Relaxed structures from a DFT study of the etch step (*O)2Si(OH)2 + HF(g) → (*O)SiF(OH)2 + *OH (HF breaking the Si-O back bond; once the site has reacted with 1 H2O) on α-cristobalite SiO2(101) with 4.9 single silanols per nm²

They can include metastable forms, forms that only their symmetry keeps from distorting, and reference structures, such as a clean host or a free molecule. Many lattices were held, and may come from another functional. Learned potentials proposed many of the starting structures, and made any amorphous part.

A slab (1 F, 19 H, 65 O and 32 Si atoms), relaxed in r2SCAN+rVV10 with the first 40 atoms held:
117
Lattice="12.8567 0 0 -2.0524 12.6918 0 0 0 22.5" pbc="T T F"
H 7.08 2.814 6
H 3.353 5.987 6
H -0.375 9.16 6
H 8.755 12.333 6
H 1.73 0.184 6.474
H 10.859 3.357 6.474
H 7.132 6.53 6.474
H 3.405 9.703 6.474
O 5.86 1.102 7.332
O 2.133 4.275 7.332
O 11.262 7.448 7.332
O 7.535 10.621 7.332
Si 6.589 2.542 7.355
Si 2.862 5.715 7.355
Si -0.866 8.888 7.355
Si 8.264 12.061 7.355
Si 2.254 0.295 7.843
O 9.267 0.518 7.774
Si 11.383 3.467 7.843
O 5.539 3.691 7.774
Si 7.656 6.64 7.843
O 1.812 6.864 7.774
Si 3.929 9.813 7.843
O 10.941 10.037 7.774
O 0 2.816 7.898
O 9.129 5.989 7.898
O 5.402 9.162 7.898
O 1.675 12.335 7.898
Si 5.232 0.017 8.345
O 2.383 1.84 8.29
Si 1.505 3.19 8.345
O 11.512 5.013 8.29
Si 10.634 6.363 8.345
O 7.785 8.186 8.29
Si 6.907 9.536 8.345
O 4.058 11.358 8.29
O 7.806 2.577 8.414
O 4.078 5.75 8.414
O 0.351 8.923 8.414
O 9.481 12.096 8.414
Si 5.368 4.892 8.847
Si 9.103 1.719 8.858
O 10.407 2.672 8.869
O 6.681 5.838 8.869
Si 1.648 8.066 8.852
O 2.958 9.015 8.863
Si 10.786 11.241 8.853
O -0.771 12.198 8.863
O 5.31 0.678 9.812
O 1.514 3.841 9.819
O 10.673 6.975 9.836
O 6.971 10.103 9.86
O 5.079 4.316 10.327
O 1.414 7.52 10.348
O 8.893 1.141 10.363
O 10.63 10.688 10.363
Si 4.593 0.479 11.237
O -0.002 2.226 11.228
O 1.894 11.693 11.249
Si 0.827 3.62 11.258
O 9.129 5.434 11.312
Si 10.013 6.789 11.291
Si 6.296 9.85 11.303
H 5.365 11.855 11.253
O 3.437 1.598 11.449
O 5.616 8.399 11.42
O -0.161 4.846 11.594
O 9.05 8.061 11.566
O 5.164 10.97 11.58
Si 5.6 4.448 11.848
Si 9.362 1.414 11.899
O 7.088 3.826 11.919
Si 1.936 7.714 11.871
Si -1.727 10.95 11.886
O 3.392 7.034 11.995
O -0.241 10.385 12.141
O 10.818 0.772 12.154
O 9.498 2.99 12.227
O -1.674 12.523 12.246
Si 8.575 4.314 12.334
O 2.093 9.271 12.273
O 5.689 0.753 12.376
Si 12.364 1.182 12.373
O 1.996 3.596 12.383
O 5.707 5.967 12.36
O 11.15 6.772 12.436
Si 1.326 10.683 12.391
Si 4.901 7.368 12.461
O 7.476 9.981 12.453
Si 3.272 2.653 12.674
O 4.609 3.58 12.81
Si -0.355 5.935 12.789
O 0.882 6.974 12.841
Si 8.858 9.125 12.763
O 10.082 10.171 12.842
O 8.295 0.673 12.863
Si 6.815 0.77 13.539
O -0.3 1.876 13.835
O 8.639 4.981 13.815
O 1.55 11.412 13.834
H 6.815 10.3 13.862
O 4.858 7.939 13.962
H 3.183 0.915 14.108
O 2.975 1.86 14.063
H 0.596 1.855 14.199
H 5.944 2.703 14.183
H -0.619 4.256 14.243
O -0.49 5.211 14.224
O 8.589 8.409 14.183
H 2.463 11.451 14.167
H 8.89 7.505 14.323
H 5.529 8.522 14.336
O 6.726 2.166 14.364
O 4.44 12.199 14.494
H 8.392 4.411 14.551
H 5.113 11.511 14.629
F 6.329 10.313 14.694

A slab (1 F, 19 H, 65 O and 32 Si atoms), relaxed in r2SCAN+rVV10 with the first 40 atoms held:
117
Lattice="12.8567 0 0 -2.0524 12.6918 0 0 0 22.5" pbc="T T F"
H 7.08 2.814 6
H 3.353 5.987 6
H -0.375 9.16 6
H 8.755 12.333 6
H 1.73 0.184 6.474
H 10.859 3.357 6.474
H 7.132 6.53 6.474
H 3.405 9.703 6.474
O 5.86 1.102 7.332
O 2.133 4.275 7.332
O 11.262 7.448 7.332
O 7.535 10.621 7.332
Si 6.589 2.542 7.355
Si 2.862 5.715 7.355
Si -0.866 8.888 7.355
Si 8.264 12.061 7.355
Si 2.254 0.295 7.843
O 9.267 0.518 7.774
Si 11.383 3.467 7.843
O 5.539 3.691 7.774
Si 7.656 6.64 7.843
O 1.812 6.864 7.774
Si 3.929 9.813 7.843
O 10.941 10.037 7.774
O 0 2.816 7.898
O 9.129 5.989 7.898
O 5.402 9.162 7.898
O 1.675 12.335 7.898
Si 5.232 0.017 8.345
O 2.383 1.84 8.29
Si 1.505 3.19 8.345
O 11.512 5.013 8.29
Si 10.634 6.363 8.345
O 7.785 8.186 8.29
Si 6.907 9.536 8.345
O 4.058 11.358 8.29
O 7.806 2.577 8.414
O 4.078 5.75 8.414
O 0.351 8.923 8.414
O 9.481 12.096 8.414
Si 9.111 1.723 8.837
Si 10.774 11.237 8.845
O 10.409 2.682 8.867
Si 5.382 4.893 8.851
O 6.681 5.849 8.865
Si 1.65 8.063 8.854
O 2.951 9.021 8.864
O -0.773 12.187 8.867
O 1.535 3.896 9.79
O 10.64 7.009 9.824
O 6.935 10.157 9.828
O 5.228 0.587 9.879
O 8.957 1.132 10.331
O 5.244 4.282 10.347
O 1.455 7.466 10.341
O 10.512 10.658 10.324
O 0.222 2.155 11.198
Si 0.877 3.634 11.229
O 9.126 5.405 11.246
Si 4.539 0.423 11.333
Si 9.959 6.802 11.266
O 5.516 8.474 11.271
Si 6.221 9.932 11.264
O 1.724 11.702 11.434
O 5.091 11.042 11.549
O 3.51 1.66 11.58
O -0.219 4.768 11.571
O 8.973 8.029 11.609
Si 9.549 1.385 11.81
Si 11.073 10.833 11.83
H 5.415 11.918 11.808
Si 5.698 4.508 11.884
Si 1.941 7.66 11.877
O -0.354 10.103 11.932
O 11.016 0.785 12.066
O 9.594 2.962 12.144
O 3.415 7.038 12.089
O 7.162 3.872 12.225
O 5.808 6.066 12.243
O -1.55 12.394 12.189
Si 12.576 1.104 12.329
O 2.049 3.748 12.336
O 2.039 9.218 12.269
Si 8.725 4.306 12.366
O 11.124 6.774 12.391
Si 4.952 7.437 12.385
O 7.404 10.029 12.379
Si 1.129 10.545 12.412
O 5.644 0.545 12.533
Si 3.307 2.811 12.715
Si -0.413 5.899 12.723
Si 8.719 9.164 12.744
O 8.527 0.545 12.764
O 4.653 3.705 12.827
O 0.884 6.855 12.81
O 10.004 10.146 12.835
H 8.919 0.02 13.47
O -0.058 1.763 13.799
H 6.879 2.684 13.883
O 8.984 4.9 13.855
O 5.09 8.041 13.878
O 1.01 11.043 13.939
Si 6.1 0.604 14.067
H 0.864 1.781 14.11
O 2.868 2.167 14.14
O -0.78 5.177 14.14
H 9.908 4.915 14.15
H 5.978 8.252 14.193
O 8.357 8.475 14.174
H 1.656 11.652 14.325
H -0.313 4.364 14.363
H 8.836 7.683 14.436
O 6.725 1.998 14.548
F 4.97 12.088 14.513
H 3.465 1.52 14.559
O 4.719 0.327 14.958
H 4.852 0.231 15.907

A slab (1 F, 19 H, 65 O and 32 Si atoms), relaxed in r2SCAN+rVV10 with the first 40 atoms held:
117
Lattice="12.8567 0 0 -2.0524 12.6918 0 0 0 22.5" pbc="T T F"
H 7.08 2.814 6
H 3.353 5.987 6
H -0.375 9.16 6
H 8.755 12.333 6
H 1.73 0.184 6.474
H 10.859 3.357 6.474
H 7.132 6.53 6.474
H 3.405 9.703 6.474
O 5.86 1.102 7.332
O 2.133 4.275 7.332
O 11.262 7.448 7.332
O 7.535 10.621 7.332
Si 6.589 2.542 7.355
Si 2.862 5.715 7.355
Si -0.866 8.888 7.355
Si 8.264 12.061 7.355
Si 2.254 0.295 7.843
O 9.267 0.518 7.774
Si 11.383 3.467 7.843
O 5.539 3.691 7.774
Si 7.656 6.64 7.843
O 1.812 6.864 7.774
Si 3.929 9.813 7.843
O 10.941 10.037 7.774
O 0 2.816 7.898
O 9.129 5.989 7.898
O 5.402 9.162 7.898
O 1.675 12.335 7.898
Si 5.232 0.017 8.345
O 2.383 1.84 8.29
Si 1.505 3.19 8.345
O 11.512 5.013 8.29
Si 10.634 6.363 8.345
O 7.785 8.186 8.29
Si 6.907 9.536 8.345
O 4.058 11.358 8.29
O 7.806 2.577 8.414
O 4.078 5.75 8.414
O 0.351 8.923 8.414
O 9.481 12.096 8.414
Si 9.106 1.719 8.85
O 10.407 2.674 8.866
Si 5.377 4.891 8.856
O 6.68 5.845 8.865
Si 1.65 8.068 8.862
O 2.957 9.019 8.863
Si 10.777 11.238 8.852
O -0.772 12.188 8.865
O 5.302 0.626 9.839
O 1.525 3.841 9.818
O 10.657 7.019 9.817
O 6.947 10.157 9.829
O 8.909 1.129 10.348
O 10.535 10.683 10.347
O 5.179 4.309 10.355
O 1.451 7.55 10.381
H 5.237 11.832 11.029
O 0.036 2.206 11.233
O 9.064 5.471 11.214
Si 9.946 6.83 11.247
Si 4.57 0.438 11.265
Si 0.84 3.613 11.256
O 5.533 8.424 11.269
Si 6.247 9.875 11.255
O 1.781 11.695 11.277
O 3.482 1.624 11.468
O 5.112 11.01 11.52
O -0.167 4.832 11.572
O 8.982 8.083 11.56
Si 9.386 1.468 11.867
Si 5.63 4.482 11.902
Si 1.895 7.75 11.933
Si 11.031 10.912 11.872
O -0.352 10.289 12.04
O 9.566 3.057 12.094
O 10.824 0.811 12.174
O 7.119 3.901 12.156
O 3.369 7.137 12.158
O -1.703 12.48 12.24
Si 8.658 4.37 12.335
O 5.693 6.027 12.341
O 5.685 0.621 12.41
Si 12.384 1.169 12.381
O 2.008 3.622 12.381
O 11.094 6.784 12.386
Si 4.926 7.448 12.424
O 1.986 9.3 12.383
O 7.376 9.993 12.408
Si 1.169 10.694 12.407
Si 3.287 2.677 12.689
Si -0.431 5.932 12.736
O 8.281 0.835 12.844
O 4.613 3.614 12.832
O 0.831 6.936 12.846
Si 8.721 9.155 12.75
O 9.982 10.162 12.853
Si 6.841 0.621 13.539
O -0.218 1.858 13.837
O 8.905 4.997 13.815
H 5.158 11.146 13.773
O 1.249 11.499 13.811
O 5.132 8.148 13.87
H 3.169 0.933 14.112
O 2.953 1.88 14.065
H 9.815 4.952 14.146
O -0.798 5.18 14.134
O 8.382 8.393 14.146
H 0.686 1.787 14.178
H 6.033 8.189 14.219
H -0.416 4.309 14.294
H 8.797 7.541 14.321
O 4.836 11.87 14.328
H 5.989 2.476 14.433
H 1.798 11.182 14.561
O 6.51 1.705 14.68
H 3.731 11.331 15.259
F 2.953 10.976 15.715

A slab (1 F, 19 H, 65 O and 32 Si atoms), relaxed in r2SCAN+rVV10 with the first 40 atoms held:
117
Lattice="12.8567 0 0 -2.0524 12.6918 0 0 0 22.5" pbc="T T F"
H 7.08 2.814 6
H 3.353 5.987 6
H -0.375 9.16 6
H 8.755 12.333 6
H 1.73 0.184 6.474
H 10.859 3.357 6.474
H 7.132 6.53 6.474
H 3.405 9.703 6.474
O 5.86 1.102 7.332
O 2.133 4.275 7.332
O 11.262 7.448 7.332
O 7.535 10.621 7.332
Si 6.589 2.542 7.355
Si 2.862 5.715 7.355
Si -0.866 8.888 7.355
Si 8.264 12.061 7.355
Si 2.254 0.295 7.843
O 9.267 0.518 7.774
Si 11.383 3.467 7.843
O 5.539 3.691 7.774
Si 7.656 6.64 7.843
O 1.812 6.864 7.774
Si 3.929 9.813 7.843
O 10.941 10.037 7.774
O 0 2.816 7.898
O 9.129 5.989 7.898
O 5.402 9.162 7.898
O 1.675 12.335 7.898
Si 5.232 0.017 8.345
O 2.383 1.84 8.29
Si 1.505 3.19 8.345
O 11.512 5.013 8.29
Si 10.634 6.363 8.345
O 7.785 8.186 8.29
Si 6.907 9.536 8.345
O 4.058 11.358 8.29
O 7.806 2.577 8.414
O 4.078 5.75 8.414
O 0.351 8.923 8.414
O 9.481 12.096 8.414
Si 5.377 4.894 8.849
Si 9.107 1.719 8.855
O 10.408 2.675 8.866
O 6.681 5.845 8.866
Si 1.65 8.065 8.855
O 2.954 9.021 8.865
Si 10.778 11.238 8.85
O -0.771 12.188 8.867
O 5.257 0.643 9.835
O 1.538 3.844 9.817
O 10.678 7.032 9.81
O 6.938 10.164 9.828
O 5.17 4.31 10.344
O 10.548 10.666 10.341
O 8.929 1.138 10.361
O 1.453 7.49 10.352
O 0.12 2.17 11.248
O 9.152 5.423 11.186
Si 9.986 6.81 11.243
H 5.322 11.91 11.193
Si 4.602 0.483 11.302
Si 0.88 3.6 11.265
O 5.524 8.467 11.291
Si 6.258 9.909 11.272
O 1.845 11.725 11.381
O 3.507 1.649 11.567
O -0.161 4.792 11.588
O 8.99 8.032 11.572
O 5.13 11.039 11.561
Si 9.443 1.438 11.879
Si 5.676 4.509 11.866
Si 1.93 7.686 11.89
Si 11.071 10.869 11.86
O -0.309 10.238 12.006
O 7.161 3.907 12.076
O 3.402 7.068 12.112
O 10.892 0.794 12.15
O 9.594 3.023 12.155
O -1.651 12.431 12.245
Si 8.697 4.354 12.318
O 5.772 6.056 12.289
O 2.038 9.245 12.293
O 5.785 0.723 12.365
Si 12.454 1.13 12.385
O 2.047 3.658 12.389
O 11.137 6.781 12.38
Si 4.943 7.44 12.407
O 7.428 9.994 12.389
Si 1.215 10.629 12.391
Si -0.402 5.91 12.738
Si 8.746 9.128 12.744
Si 3.333 2.746 12.756
O 4.677 3.673 12.842
O 0.875 6.899 12.835
O 10.036 10.106 12.845
O 8.371 0.743 12.864
Si 6.899 0.798 13.53
O -0.152 1.802 13.847
O 8.898 5.027 13.787
O 1.36 11.317 13.849
O 5.097 8.089 13.885
O 8.403 8.38 14.147
H 0.756 1.75 14.183
O 2.976 2.076 14.179
H 6.126 2.794 14.16
H 9.784 4.944 14.167
O -0.769 5.188 14.15
H 5.997 8.184 14.226
H 4.68 11.349 14.171
H -0.361 4.335 14.339
H 8.753 7.491 14.281
O 6.715 2.096 14.464
O 4.627 12.231 14.559
H 3.562 1.46 14.66
H 1.082 10.87 14.651
H 3.24 12.67 15.383
F 4.514 0.393 15.751

A slab (1 F, 19 H, 65 O and 32 Si atoms), relaxed in r2SCAN+rVV10 with the first 40 atoms held:
117
Lattice="12.8567 0 0 -2.0524 12.6918 0 0 0 22.5" pbc="T T F"
H 7.08 2.814 6
H 3.353 5.987 6
H -0.375 9.16 6
H 8.755 12.333 6
H 1.73 0.184 6.474
H 10.859 3.357 6.474
H 7.132 6.53 6.474
H 3.405 9.703 6.474
O 5.86 1.102 7.332
O 2.133 4.275 7.332
O 11.262 7.448 7.332
O 7.535 10.621 7.332
Si 6.589 2.542 7.355
Si 2.862 5.715 7.355
Si -0.866 8.888 7.355
Si 8.264 12.061 7.355
Si 2.254 0.295 7.843
O 9.267 0.518 7.774
Si 11.383 3.467 7.843
O 5.539 3.691 7.774
Si 7.656 6.64 7.843
O 1.812 6.864 7.774
Si 3.929 9.813 7.843
O 10.941 10.037 7.774
O 0 2.816 7.898
O 9.129 5.989 7.898
O 5.402 9.162 7.898
O 1.675 12.335 7.898
Si 5.232 0.017 8.345
O 2.383 1.84 8.29
Si 1.505 3.19 8.345
O 11.512 5.013 8.29
Si 10.634 6.363 8.345
O 7.785 8.186 8.29
Si 6.907 9.536 8.345
O 4.058 11.358 8.29
O 7.806 2.577 8.414
O 4.078 5.75 8.414
O 0.351 8.923 8.414
O 9.481 12.096 8.414
Si 5.369 4.892 8.846
Si 9.102 1.719 8.859
O 10.407 2.671 8.867
O 6.68 5.839 8.87
Si 1.648 8.067 8.852
O 2.959 9.014 8.864
Si 10.786 11.241 8.853
O -0.77 12.197 8.863
O 5.311 0.679 9.811
O 1.518 3.842 9.818
O 10.674 6.98 9.833
O 6.971 10.099 9.862
O 5.077 4.31 10.323
O 1.41 7.523 10.348
O 8.893 1.147 10.367
O 10.63 10.689 10.363
Si 4.597 0.477 11.238
O 0.001 2.227 11.226
O 1.903 11.689 11.247
Si 0.831 3.62 11.257
O 9.127 5.435 11.3
Si 10.014 6.789 11.288
Si 6.301 9.853 11.308
H 5.38 11.865 11.257
O 3.438 1.593 11.45
O 5.605 8.411 11.438
O -0.155 4.848 11.592
O 9.048 8.057 11.57
O 5.177 10.982 11.589
Si 5.598 4.446 11.842
Si 9.363 1.424 11.904
O 7.087 3.826 11.914
Si 1.935 7.713 11.87
Si -1.725 10.954 11.885
O 3.39 7.028 11.985
O -0.238 10.387 12.134
O 10.819 0.78 12.153
O 9.499 3.001 12.234
O -1.672 12.526 12.243
Si 8.571 4.322 12.328
O 5.706 5.966 12.35
O 2.097 9.27 12.274
O 5.694 0.753 12.376
Si 12.365 1.185 12.372
O 1.999 3.594 12.382
O 11.152 6.767 12.43
Si 1.329 10.683 12.388
Si 4.895 7.364 12.465
O 7.484 9.975 12.458
Si 3.273 2.649 12.674
O 4.609 3.579 12.806
Si -0.353 5.935 12.788
O 0.881 6.977 12.841
Si 8.87 9.122 12.77
O 10.085 10.177 12.843
O 8.295 0.687 12.87
Si 6.814 0.779 13.545
O -0.3 1.884 13.832
O 8.625 5.012 13.801
H 6.796 10.241 13.84
O 1.549 11.414 13.831
O 4.867 7.896 13.979
H 3.18 0.914 14.112
O 2.979 1.861 14.066
H 0.597 1.879 14.195
H 5.926 2.707 14.178
H -0.665 4.264 14.241
O -0.482 5.21 14.223
O 8.648 8.409 14.198
H 2.461 11.458 14.168
H 8.753 7.454 14.274
H 5.431 8.601 14.32
O 6.709 2.175 14.369
H 8.352 4.464 14.544
O 4.449 12.211 14.507
F 6.262 10.244 14.649
H 5.107 11.503 14.608

A slab (1 F, 19 H, 65 O and 32 Si atoms), relaxed in r2SCAN+rVV10 with the first 40 atoms held:
117
Lattice="12.8567 0 0 -2.0524 12.6918 0 0 0 22.5" pbc="T T F"
H 7.08 2.814 6
H 3.353 5.987 6
H -0.375 9.16 6
H 8.755 12.333 6
H 1.73 0.184 6.474
H 10.859 3.357 6.474
H 7.132 6.53 6.474
H 3.405 9.703 6.474
O 5.86 1.102 7.332
O 2.133 4.275 7.332
O 11.262 7.448 7.332
O 7.535 10.621 7.332
Si 6.589 2.542 7.355
Si 2.862 5.715 7.355
Si -0.866 8.888 7.355
Si 8.264 12.061 7.355
Si 2.254 0.295 7.843
O 9.267 0.518 7.774
Si 11.383 3.467 7.843
O 5.539 3.691 7.774
Si 7.656 6.64 7.843
O 1.812 6.864 7.774
Si 3.929 9.813 7.843
O 10.941 10.037 7.774
O 0 2.816 7.898
O 9.129 5.989 7.898
O 5.402 9.162 7.898
O 1.675 12.335 7.898
Si 5.232 0.017 8.345
O 2.383 1.84 8.29
Si 1.505 3.19 8.345
O 11.512 5.013 8.29
Si 10.634 6.363 8.345
O 7.785 8.186 8.29
Si 6.907 9.536 8.345
O 4.058 11.358 8.29
O 7.806 2.577 8.414
O 4.078 5.75 8.414
O 0.351 8.923 8.414
O 9.481 12.096 8.414
Si 5.368 4.892 8.847
Si 9.102 1.719 8.858
O 10.407 2.671 8.869
O 6.681 5.838 8.869
Si 1.648 8.066 8.852
O 2.958 9.015 8.863
Si 10.786 11.241 8.853
O -0.771 12.198 8.863
O 5.313 0.68 9.811
O 1.517 3.842 9.819
O 10.67 6.975 9.836
O 6.971 10.101 9.86
O 5.08 4.315 10.327
O 1.412 7.522 10.348
O 8.892 1.14 10.363
O 10.632 10.688 10.362
Si 4.597 0.485 11.237
O -0.004 2.233 11.227
H 5.37 11.863 11.23
Si 0.829 3.625 11.257
O 9.123 5.443 11.319
Si 10.012 6.794 11.294
Si 6.3 9.859 11.307
O 1.9 11.698 11.25
O 3.44 1.603 11.447
O 5.614 8.412 11.441
O -0.155 4.855 11.59
O 9.054 8.069 11.57
O 5.172 10.985 11.577
Si 5.6 4.45 11.847
Si 9.364 1.419 11.899
O 7.088 3.826 11.921
Si 1.937 7.716 11.869
Si -1.722 10.956 11.883
O 3.393 7.033 11.987
O -0.236 10.389 12.138
O 10.82 0.776 12.151
O 9.502 2.996 12.218
O -1.669 12.529 12.238
Si 8.574 4.316 12.336
O 2.099 9.275 12.27
O 5.694 0.763 12.375
Si 12.365 1.186 12.37
O 1.995 3.597 12.385
O 5.709 5.971 12.355
O 11.151 6.775 12.437
Si 1.331 10.686 12.39
Si 4.897 7.368 12.467
O 7.483 9.993 12.453
Si 3.273 2.656 12.674
O 4.607 3.587 12.81
Si -0.353 5.94 12.788
O 0.882 6.982 12.841
Si 8.864 9.136 12.765
O 10.089 10.18 12.843
O 8.299 0.684 12.869
Si 6.817 0.775 13.541
O -0.297 1.877 13.833
O 8.638 4.973 13.821
O 1.553 11.414 13.834
H 6.801 10.27 13.851
O 4.853 7.914 13.976
H 3.184 0.914 14.103
O 2.982 1.861 14.063
H 0.6 1.859 14.197
H 5.939 2.703 14.2
H -0.617 4.259 14.241
O -0.487 5.213 14.221
O 8.595 8.429 14.188
H 2.466 11.458 14.166
H 8.89 7.524 14.338
H 5.471 8.563 14.334
O 6.723 2.167 14.374
O 4.442 12.202 14.493
H 8.38 4.401 14.552
H 5.104 11.5 14.606
F 6.28 10.271 14.665

A slab (1 F, 19 H, 65 O and 32 Si atoms), relaxed in r2SCAN+rVV10 with the first 40 atoms held:
117
Lattice="12.8567 0 0 -2.0524 12.6918 0 0 0 22.5" pbc="T T F"
H 7.08 2.814 6
H 3.353 5.987 6
H -0.375 9.16 6
H 8.755 12.333 6
H 1.73 0.184 6.474
H 10.859 3.357 6.474
H 7.132 6.53 6.474
H 3.405 9.703 6.474
O 5.86 1.102 7.332
O 2.133 4.275 7.332
O 11.262 7.448 7.332
O 7.535 10.621 7.332
Si 6.589 2.542 7.355
Si 2.862 5.715 7.355
Si -0.866 8.888 7.355
Si 8.264 12.061 7.355
Si 2.254 0.295 7.843
O 9.267 0.518 7.774
Si 11.383 3.467 7.843
O 5.539 3.691 7.774
Si 7.656 6.64 7.843
O 1.812 6.864 7.774
Si 3.929 9.813 7.843
O 10.941 10.037 7.774
O 0 2.816 7.898
O 9.129 5.989 7.898
O 5.402 9.162 7.898
O 1.675 12.335 7.898
Si 5.232 0.017 8.345
O 2.383 1.84 8.29
Si 1.505 3.19 8.345
O 11.512 5.013 8.29
Si 10.634 6.363 8.345
O 7.785 8.186 8.29
Si 6.907 9.536 8.345
O 4.058 11.358 8.29
O 7.806 2.577 8.414
O 4.078 5.75 8.414
O 0.351 8.923 8.414
O 9.481 12.096 8.414
Si 9.111 1.721 8.844
Si 1.65 8.063 8.847
Si 10.776 11.239 8.845
O 10.409 2.681 8.865
Si 5.382 4.893 8.853
O 6.681 5.849 8.864
O 2.95 9.022 8.868
O -0.771 12.187 8.868
O 1.537 3.908 9.781
O 10.656 7.014 9.821
O 6.935 10.159 9.828
O 5.2 0.586 9.876
O 8.964 1.141 10.344
O 5.24 4.289 10.349
O 1.442 7.449 10.327
O 10.536 10.667 10.333
O 0.26 2.159 11.204
Si 0.89 3.648 11.224
O 9.138 5.411 11.236
Si 9.97 6.805 11.26
O 5.511 8.491 11.271
Si 6.228 9.947 11.271
Si 4.563 0.476 11.359
O 1.725 11.759 11.531
O 3.518 1.699 11.607
O -0.222 4.771 11.557
O 8.987 8.035 11.592
O 5.103 11.057 11.558
Si 9.557 1.399 11.824
Si 11.072 10.849 11.845
Si 5.706 4.524 11.884
Si 1.947 7.63 11.852
H 5.406 11.915 11.897
O -0.343 10.129 11.981
O 11.035 0.813 12.068
O 3.421 7.018 12.056
O 9.609 2.979 12.155
O 7.17 3.885 12.208
O 5.83 6.086 12.232
O 2.048 9.197 12.233
O -1.545 12.404 12.223
Si 12.591 1.127 12.343
O 2.062 3.801 12.322
Si 8.728 4.317 12.362
O 11.133 6.782 12.389
Si 4.952 7.441 12.371
O 7.416 10.022 12.381
Si 1.165 10.529 12.398
O 5.716 0.613 12.49
Si 3.307 2.858 12.737
Si -0.412 5.894 12.717
Si 8.727 9.153 12.741
O 8.544 0.564 12.782
O 4.657 3.748 12.841
O 0.887 6.856 12.808
O 10.012 10.143 12.843
H 8.894 0.153 13.578
O -0.039 1.8 13.804
O 8.98 4.939 13.843
H 6.825 2.668 13.935
O 5.039 8.04 13.87
O 1.208 10.992 13.978
Si 5.987 0.621 14.092
H 0.888 1.852 14.107
O -0.769 5.169 14.133
O 2.838 2.247 14.162
H 9.896 4.919 14.16
H 5.91 8.277 14.211
O 8.395 8.436 14.162
H -0.331 4.333 14.331
H 8.766 7.564 14.333
F 4.849 12.076 14.477
H 3.453 1.613 14.604
O 6.644 1.994 14.602
H 1 10.304 14.618
H 2.052 12.285 14.686
O 4.591 0.417 14.911

A slab (1 F, 19 H, 65 O and 32 Si atoms), relaxed in r2SCAN+rVV10 with the first 40 atoms held:
117
Lattice="12.8567 0 0 -2.0524 12.6918 0 0 0 22.5" pbc="T T F"
H 7.08 2.814 6
H 3.353 5.987 6
H -0.375 9.16 6
H 8.755 12.333 6
H 1.73 0.184 6.474
H 10.859 3.357 6.474
H 7.132 6.53 6.474
H 3.405 9.703 6.474
O 5.86 1.102 7.332
O 2.133 4.275 7.332
O 11.262 7.448 7.332
O 7.535 10.621 7.332
Si 6.589 2.542 7.355
Si 2.862 5.715 7.355
Si -0.866 8.888 7.355
Si 8.264 12.061 7.355
Si 2.254 0.295 7.843
O 9.267 0.518 7.774
Si 11.383 3.467 7.843
O 5.539 3.691 7.774
Si 7.656 6.64 7.843
O 1.812 6.864 7.774
Si 3.929 9.813 7.843
O 10.941 10.037 7.774
O 0 2.816 7.898
O 9.129 5.989 7.898
O 5.402 9.162 7.898
O 1.675 12.335 7.898
Si 5.232 0.017 8.345
O 2.383 1.84 8.29
Si 1.505 3.19 8.345
O 11.512 5.013 8.29
Si 10.634 6.363 8.345
O 7.785 8.186 8.29
Si 6.907 9.536 8.345
O 4.058 11.358 8.29
O 7.806 2.577 8.414
O 4.078 5.75 8.414
O 0.351 8.923 8.414
O 9.481 12.096 8.414
Si 9.108 1.721 8.849
Si 10.777 11.238 8.85
O 10.409 2.677 8.866
Si 5.378 4.893 8.852
O 6.681 5.847 8.865
Si 1.651 8.065 8.853
O 2.953 9.02 8.866
O -0.773 12.188 8.866
O 1.539 3.874 9.804
O 10.66 7.021 9.816
O 6.922 10.157 9.833
O 5.253 0.601 9.855
O 5.193 4.302 10.346
O 10.539 10.665 10.34
O 8.94 1.149 10.354
O 1.451 7.492 10.352
O 0.184 2.164 11.221
O 9.143 5.401 11.207
Si 9.965 6.798 11.249
O 5.481 8.446 11.243
Si 4.463 0.428 11.253
Si 0.888 3.622 11.251
Si 6.204 9.896 11.258
O 1.618 11.704 11.256
O 3.445 1.686 11.41
O -0.18 4.788 11.583
O 8.967 8.022 11.575
O 5.072 11.01 11.574
H 5.377 11.928 11.633
Si 9.491 1.424 11.852
Si 5.672 4.484 11.882
Si 1.91 7.692 11.894
Si 11.025 10.854 11.871
O 10.956 0.803 12.075
O 7.158 3.897 12.128
O 3.379 7.084 12.142
O -0.392 10.151 12.071
O 9.589 2.998 12.199
O -1.617 12.414 12.242
O 5.74 6.038 12.297
O 2.001 9.259 12.291
Si 1.13 10.614 12.348
Si 12.507 1.13 12.355
O 2.053 3.699 12.377
Si 8.695 4.337 12.351
O 11.118 6.778 12.385
Si 4.932 7.435 12.394
O 7.361 9.969 12.395
O 5.451 0.574 12.532
Si 3.316 2.723 12.657
Si -0.42 5.907 12.735
Si 8.693 9.118 12.741
O 8.464 0.631 12.814
O 4.66 3.62 12.813
O 0.851 6.903 12.833
O 9.949 10.137 12.844
H 3.644 12.495 13.074
O -0.126 1.808 13.817
O 8.918 5.021 13.811
O 1.324 11.367 13.786
O 5.137 8.114 13.854
O 2.934 1.928 14.029
H 0.788 1.776 14.145
H 6.377 2.196 14.094
O -0.778 5.177 14.146
O 8.358 8.364 14.144
H 5.202 11.102 14.107
H 3.361 1.073 14.174
H 9.814 4.953 14.174
H 6.042 8.143 14.193
Si 7.866 0.571 14.323
H -0.391 4.309 14.312
H 8.727 7.484 14.284
O 4.862 11.944 14.433
H 1.302 10.83 14.582
O 7.04 1.89 14.724
F 9.073 0.465 15.331
